Relaxed structures from a DFT study of Cl on C's site in SiC (F-43m)

They can include metastable forms and reference structures, such as a clean host or a free molecule. Learned potentials proposed many of the starting structures, and made any amorphous part.

A periodic cell (C127ClSi128, charge +2, net moment 1 μB), relaxed in r2SCAN:
256
Lattice="-8.7134 8.7134 8.7134 8.7134 -8.7134 8.7134 8.7134 8.7134 -8.7134" pbc="T T T"
C 7.624 7.623 -7.624
C 5.448 7.624 -5.448
Si 8.713 4.359 -4.356
Si 6.543 6.536 -4.365
Si 10.891 6.533 -4.356
Si 8.714 8.707 -4.356
C 7.624 3.27 -3.265
C 11.978 3.268 -3.27
C 5.457 5.443 -3.279
C 9.802 5.446 -3.267
C 7.626 7.624 -3.27
C 5.449 9.806 -3.271
Si 4.354 2.181 -2.176
Si 8.711 2.187 -2.169
Si 6.541 4.358 -2.178
Si 10.889 4.357 -2.179
Si 8.715 6.535 -2.178
Si 4.394 6.55 -2.216
Si 6.546 8.721 -2.185
Si 4.363 10.903 -2.185
Si 2.177 13.072 -2.178
C 3.266 1.088 -1.088
C 7.624 1.092 -1.087
C 11.978 1.087 -1.088
C 5.446 3.268 -1.088
C 9.803 3.27 -1.086
C 14.148 3.262 -1.094
C 3.291 5.439 -1.113
C 7.625 5.446 -1.089
C 11.979 5.446 -1.089
C 5.456 7.629 -1.094
C 9.801 7.621 -1.086
C 3.272 9.814 -1.094
C 1.089 11.982 -1.089
C 3.264 14.159 -1.086
C 1.088 16.336 -1.089
Si 2.422 6.78 -0.244
Si 8.713 0 0.003
Si 15.21 2.141 -0.015
Si 2.178 2.154 0
Si 6.541 2.178 0.002
Si 10.889 2.178 0.001
Si 4.381 4.356 0
Si 8.715 4.358 0.002
Si 13.058 4.353 -0.003
Si 6.546 6.538 -0.003
Si 10.889 6.534 0.002
Si -0.001 8.738 0
Si 4.394 8.751 -0.015
Si 2.181 10.904 -0.003
Si 0.001 13.072 0.002
Si 2.176 15.246 0.002
C 3.267 -1.09 1.09
C 1.089 1.085 1.089
C 5.457 1.078 1.087
C 9.802 1.089 1.089
C 14.147 1.078 1.092
C 3.291 3.244 1.082
C 7.625 3.267 1.09
C 11.979 3.267 1.089
Cl 1.089 5.446 1.089
C 5.449 5.446 1.089
C 9.802 5.446 1.089
C 3.291 7.648 1.097
C 7.625 7.624 1.089
C 1.089 9.807 1.089
C 5.457 9.814 1.092
C -1.09 11.982 1.09
C 3.267 11.982 1.089
C 1.089 14.159 1.089
Si 2.181 -0.012 2.182
Si 6.543 -0.009 2.18
Si 10.891 0 2.176
Si 15.248 -0.006 2.177
Si 4.394 2.141 2.194
Si -0.001 2.154 2.179
Si 8.715 2.178 2.178
Si 13.063 2.178 2.177
Si 6.546 4.353 2.182
Si 10.889 4.358 2.177
Si 4.381 6.536 2.179
Si 8.715 6.534 2.177
Si 2.178 8.738 2.179
Si 6.541 8.714 2.177
Si -0.004 10.904 2.182
Si 4.356 10.898 2.177
Si -2.179 13.072 2.178
Si 2.176 13.072 2.177
Si 0.001 15.246 2.177
Si 2.423 4.112 2.423
Si -0.245 6.78 2.423
C 7.624 -3.268 3.267
C 11.98 -3.267 3.267
C 1.089 -1.09 3.268
C 5.448 -1.092 3.267
C 9.802 -1.089 3.267
C -1.089 1.088 3.267
C 3.272 1.078 3.273
C 7.626 1.087 3.267
C 11.98 1.092 3.265
C 1.081 3.244 3.292
C 5.456 3.262 3.273
C 9.801 3.27 3.265
C -1.114 5.438 3.292
C 7.625 5.446 3.268
C 3.291 5.453 3.292
C 1.096 7.648 3.292
C 5.446 7.624 3.267
C 9.803 7.621 3.265
C -1.095 9.814 3.273
C 3.266 9.804 3.267
C 7.624 9.8 3.265
C 1.088 11.982 3.268
C 5.443 11.981 3.265
C -1.087 14.159 3.265
C 3.264 14.16 3.265
Si 10.894 -2.175 4.345
Si 13.077 0.007 4.345
Si 10.893 2.187 4.348
Si 8.711 8.704 4.348
Si 6.527 10.884 4.345
Si 4.347 13.069 4.348
Si 6.534 -2.18 4.351
Si 4.363 -0.012 4.364
Si 8.714 0 4.35
Si 2.193 2.141 4.394
Si -2.177 2.181 4.355
Si 6.546 2.171 4.364
Si 4.394 4.341 4.394
Si -0.001 4.356 4.382
Si 8.715 4.357 4.357
Si 13.063 4.358 4.357
Si 2.178 6.536 4.382
Si 6.541 6.534 4.357
Si 10.889 6.535 4.357
Si -2.216 6.55 4.394
Si 4.354 8.711 4.355
Si -0.016 8.751 4.394
Si -2.186 10.903 4.364
Si 2.176 10.898 4.357
C 11.98 -5.445 5.445
C 5.434 -3.265 5.435
C 9.802 -3.268 5.442
C 3.266 -1.092 5.449
C 7.624 -1.09 5.445
C 11.985 -1.084 5.435
C 5.449 1.085 5.45
C 9.799 1.1 5.435
C -1.089 3.268 5.447
C 7.626 3.268 5.449
C 11.98 3.27 5.444
C 9.802 5.446 5.446
C -5.449 7.624 5.449
C 3.266 7.624 5.447
C 7.624 7.622 5.444
C -3.272 9.806 5.45
C 5.442 9.799 5.442
C 1.086 1.078 5.457
C 3.272 3.262 5.457
C -3.279 5.443 5.457
C 1.089 5.446 5.45
C 5.457 5.449 5.457
C -1.095 7.629 5.457
C 1.091 9.814 5.457
Si 6.497 -4.372 6.498
Si 10.892 -4.357 6.511
Si 4.35 -2.18 6.535
Si 8.712 -2.178 6.511
Si 2.179 -0.009 6.544
Si 6.537 -0.002 6.538
Si 10.906 0.037 6.498
Si 0.001 2.178 6.542
Si 4.363 2.171 6.547
Si 8.714 2.185 6.535
Si -2.179 4.358 6.542
Si 2.181 4.353 6.547
Si 6.543 4.355 6.544
Si -4.366 6.536 6.544
Si -0.004 6.538 6.547
Si 4.356 6.534 6.542
Si 8.713 6.533 6.535
Si -2.186 8.721 6.547
Si 2.176 8.714 6.542
Si 6.527 8.702 6.528
Si 4.344 10.884 6.528
C 9.809 -5.47 7.601
C 7.6 -3.26 7.601
C 5.444 -1.09 7.625
C 9.795 -1.065 7.601
C -1.087 1.092 7.625
C 3.266 1.087 7.627
C 7.624 1.09 7.625
C -3.266 3.27 7.625
C 1.089 3.267 7.626
C 5.448 3.268 7.627
C -1.09 5.446 7.626
C 3.267 5.446 7.626
C 7.627 5.447 7.627
C -3.271 7.624 7.627
C 1.088 7.624 7.626
C 5.443 7.622 7.625
C 7.618 9.792 7.619
Si 8.468 -4.602 8.469
Si 6.51 -2.178 8.713
Si 0.002 0 8.714
Si 4.35 0 8.715
Si -2.17 2.187 8.712
Si 2.177 2.178 8.716
Si 6.534 2.185 8.715
Si -4.357 4.359 8.714
Si 0.001 4.358 8.716
Si 4.356 4.357 8.716
Si -2.179 6.535 8.716
Si 2.176 6.534 8.716
Si 6.534 6.533 8.714
Si -4.357 8.707 8.715
Si 4.347 8.704 8.712
Si 8.709 8.701 8.71
C 7.6 -5.47 9.81
C 5.441 -3.268 9.803
C 3.266 -1.089 9.803
C 7.6 -1.065 9.795
C 1.089 1.089 9.803
C 5.434 1.1 9.8
C -1.087 3.27 9.804
C 3.264 3.27 9.802
C -3.268 5.446 9.803
C 1.089 5.446 9.803
C 5.445 5.446 9.803
C -1.087 7.621 9.802
C 3.264 7.621 9.804
Si 6.51 -4.357 10.892
Si 4.344 -2.175 10.895
Si 2.175 0 10.892
Si 6.497 0.037 10.907
Si 0 2.178 10.89
Si 4.347 2.187 10.893
Si -2.179 4.357 10.89
Si 2.176 4.358 10.89
Si -4.357 6.533 10.892
Si 0.001 6.534 10.89
Si 4.356 6.535 10.89
C 5.444 -5.445 11.981
C 3.266 -3.267 11.981
C 5.434 -1.084 11.986
C 3.265 1.092 11.981
C 1.088 3.267 11.98
C 5.443 3.27 11.981
Si 4.345 0.007 13.078
Si 2.176 2.178 13.064
Si -0.004 4.353 13.058
Si 4.356 4.358 13.064
C 1.091 1.078 14.148
C -1.095 3.262 14.149
Si 2.176 -0.007 15.249
Si -0.016 2.141 15.211

A periodic cell (C127ClSi128, charge +1), relaxed in r2SCAN:
256
Lattice="-8.7134 8.7134 8.7134 8.7134 -8.7134 8.7134 8.7134 8.7134 -8.7134" pbc="T T T"
C 7.627 7.624 -7.624
Si 8.718 6.535 -6.533
Si 6.552 8.71 -6.538
C 5.471 7.598 -5.456
Si 6.565 6.504 -4.34
Si 4.613 8.456 -4.099
C 3.267 3.266 -3.268
C 11.981 3.267 -3.268
C 5.451 5.431 -3.262
C 9.805 5.443 -3.268
C 7.638 7.619 -3.262
C 3.256 7.598 -3.241
C 5.471 9.813 -3.241
C 3.277 12.007 -3.241
Si 4.356 2.177 -2.178
Si 6.541 4.345 -2.172
Si 2.179 4.352 -2.178
Si 10.893 4.357 -2.183
Si 8.724 6.529 -2.172
Si 2.174 8.71 -2.161
Si 4.36 10.895 -2.161
Si 4.373 6.504 -2.148
Si 6.565 8.697 -2.148
Si 2.161 13.101 -2.147
C 3.267 1.089 -1.089
C 11.98 1.089 -1.089
C 1.092 3.267 -1.092
C 5.445 3.265 -1.086
C 9.802 3.268 -1.092
C 3.266 5.435 -1.078
C 7.627 5.442 -1.085
C 1.089 7.624 -1.086
C 5.451 7.619 -1.074
C 3.267 9.803 -1.088
C 1.083 11.986 -1.074
Si 0.005 0.002 0
Si 4.355 0 0
Si 2.179 2.178 0
Si 6.529 2.177 0
Si 10.888 2.182 -0.017
Si 4.357 4.349 0.008
Si 0.011 4.363 -0.006
Si 8.716 4.353 0.004
Si 2.179 6.535 0.005
Si 6.541 6.529 0.012
Si 0 8.715 0.005
Si 4.359 8.711 0.009
Si 2.175 10.895 0.009
Si 6.534 10.89 0.005
Si -0.007 13.076 0.011
Si 4.354 13.07 0.005
C 3.268 -1.086 1.092
C 1.09 1.089 1.09
C 5.444 1.089 1.09
C 9.776 1.1 1.063
C 14.185 1.079 1.063
C -1.075 3.273 1.084
C 3.266 3.265 1.092
C 7.62 3.268 1.089
C 11.97 3.294 1.063
C 1.092 5.449 1.09
C 5.445 5.443 1.092
C 9.802 5.449 1.089
C -1.087 7.627 1.09
C 3.267 7.625 1.09
C 7.626 7.625 1.092
C 1.089 9.803 1.09
C 5.445 9.802 1.09
C -1.092 11.98 1.092
C 3.267 11.981 1.09
C 1.089 14.162 1.092
Si 10.634 -0.257 1.921
Si 13.326 2.435 1.922
Si 4.355 -2.178 2.179
Si 2.179 0.001 2.18
Si 6.525 -0.003 2.176
Si 0.008 2.181 2.176
Si 4.355 2.177 2.18
Si 8.695 2.182 2.175
Si -2.148 4.387 2.162
Si 2.179 4.357 2.179
Si 6.529 4.357 2.18
Si 10.888 4.374 2.175
Si 0.007 6.543 2.177
Si 4.356 6.535 2.18
Si 8.713 6.54 2.18
Si -2.179 8.715 2.179
Si 2.179 8.715 2.18
Si 6.534 8.714 2.18
Si -0.001 10.892 2.18
Si 4.355 10.891 2.18
Si -2.179 13.065 2.18
Si 2.178 13.07 2.18
C 3.267 -3.268 3.268
C 11.98 -3.268 3.268
C 1.09 -1.089 3.268
C 5.444 -1.089 3.268
C 9.776 -1.115 3.278
C -1.089 1.089 3.268
C 3.267 1.089 3.268
C 7.623 1.089 3.268
Cl 11.98 1.089 3.268
C -3.242 3.294 3.278
C 1.09 3.267 3.268
C 5.444 3.267 3.268
C 9.776 3.294 3.257
C 3.267 5.446 3.268
C -1.079 5.457 3.269
C 7.613 5.457 3.267
C -3.269 7.625 3.268
C 1.092 7.627 3.268
C 5.442 7.627 3.267
C -1.09 9.803 3.268
C 3.267 9.803 3.268
C -3.269 11.98 3.268
C 1.092 11.978 3.267
C 5.442 11.978 3.269
C -1.079 14.149 3.267
Si 4.356 -4.357 4.356
Si 2.179 -2.178 4.357
Si 6.529 -2.178 4.355
Si 10.888 -2.196 4.361
Si 0.008 -0.003 4.36
Si 4.355 0.001 4.356
Si 8.695 -0.004 4.361
Si -2.162 2.182 4.361
Si 2.179 2.177 4.356
Si 6.525 2.181 4.36
Si -4.354 4.374 4.361
Si 0.005 4.357 4.355
Si 4.355 4.357 4.357
Si 8.682 4.387 4.374
Si -2.179 6.54 4.355
Si 2.178 6.535 4.356
Si 6.526 6.543 4.358
Si -0.001 8.714 4.356
Si 4.355 8.715 4.356
Si -2.179 10.89 4.357
Si 2.179 10.891 4.356
Si -4.355 13.061 4.36
Si 0.007 13.062 4.358
Si 10.634 2.435 4.614
C 5.445 -3.265 5.443
C 9.802 -3.271 5.446
C 3.266 -1.086 5.443
C 7.62 -1.089 5.446
C 1.09 1.089 5.446
C 5.444 1.089 5.446
C -1.087 3.268 5.446
C 3.268 3.265 5.443
C -3.268 5.449 5.446
C 1.089 5.443 5.443
C 5.442 5.449 5.446
C -5.447 7.625 5.446
C -1.092 7.625 5.443
C 3.267 7.625 5.445
C 7.621 7.627 5.446
C -3.271 9.803 5.443
C 1.089 9.802 5.445
C 5.445 9.803 5.445
C -1.087 11.978 5.446
C 9.776 1.079 5.472
C 7.609 3.273 5.451
C 9.797 5.46 5.451
Si 6.541 -4.351 6.524
Si 4.357 -2.17 6.527
Si 8.716 -2.175 6.532
Si 2.179 0 6.535
Si 6.529 0.002 6.535
Si 0.005 2.177 6.535
Si 4.355 2.178 6.535
Si 2.176 4.349 6.527
Si -2.182 4.353 6.532
Si 6.523 4.363 6.541
Si -4.359 6.54 6.535
Si -0.007 6.529 6.524
Si 4.354 6.535 6.53
Si 8.707 6.546 6.541
Si -6.536 8.715 6.535
Si -2.187 8.712 6.527
Si 2.175 8.711 6.526
Si 6.534 8.715 6.53
Si 0 10.89 6.53
Si 4.359 10.895 6.526
Si 8.682 2.195 6.566
C 5.451 -5.441 7.61
C 3.266 -3.257 7.614
C 7.627 -3.264 7.621
C 1.092 -1.089 7.627
C 5.445 -1.086 7.622
C -1.079 1.09 7.635
C 3.267 1.089 7.624
C 7.613 1.088 7.635
C -3.268 3.268 7.628
C 1.089 3.265 7.622
C 5.442 3.267 7.627
C -1.093 5.442 7.621
C 3.268 5.435 7.614
C 7.62 5.449 7.628
C -5.445 5.457 7.635
C -7.624 7.627 7.627
C -3.271 7.625 7.622
C 1.083 7.619 7.61
C 5.445 7.624 7.621
C -1.101 9.804 7.614
Si 6.565 -6.518 8.683
Si 4.373 -4.326 8.683
Si 2.179 -2.173 8.714
Si 6.541 -2.167 8.708
Si 0.007 -0.001 8.722
Si 4.356 0.001 8.714
Si 2.178 2.177 8.714
Si 6.526 2.18 8.722
Si -0.007 4.345 8.708
Si 4.354 4.352 8.714
Si -6.537 6.543 8.722
Si -2.19 6.529 8.708
Si 2.161 6.504 8.683
Si 6.531 6.538 8.717
Si -0.031 8.697 8.683
Si 4.36 8.71 8.696
C 5.451 -3.253 9.797
C 3.267 -1.088 9.803
C 1.092 1.09 9.806
C 5.442 1.088 9.806
C -1.092 3.265 9.803
C 3.267 3.266 9.803
C -3.271 5.443 9.803
C 1.083 5.431 9.797
C 5.445 5.443 9.803
C -1.104 7.619 9.797
C 3.277 7.598 9.777
Si 4.359 -2.169 10.889
Si 2.179 0.001 10.893
Si -0.001 2.177 10.892
Si 4.355 2.177 10.893
Si -2.187 4.349 10.891
Si 2.175 4.348 10.889
Si -0.031 6.504 10.875
Si 4.36 6.518 10.888
C 3.267 -3.267 11.981
C 1.089 -1.088 11.981
C -1.09 1.089 11.981
C 3.267 1.089 11.981
C 1.089 3.266 11.981
C -1.101 5.435 11.982
Si 2.175 -2.169 13.073
Si -0.001 0.001 13.07
Si 4.355 0.001 13.069
Si -2.179 2.178 13.069
Si 2.179 2.177 13.069
Si 0 4.352 13.069
C 1.092 1.088 14.157
C -1.087 3.267 14.157
Si 0.007 2.18 15.241
C -1.079 1.088 16.327
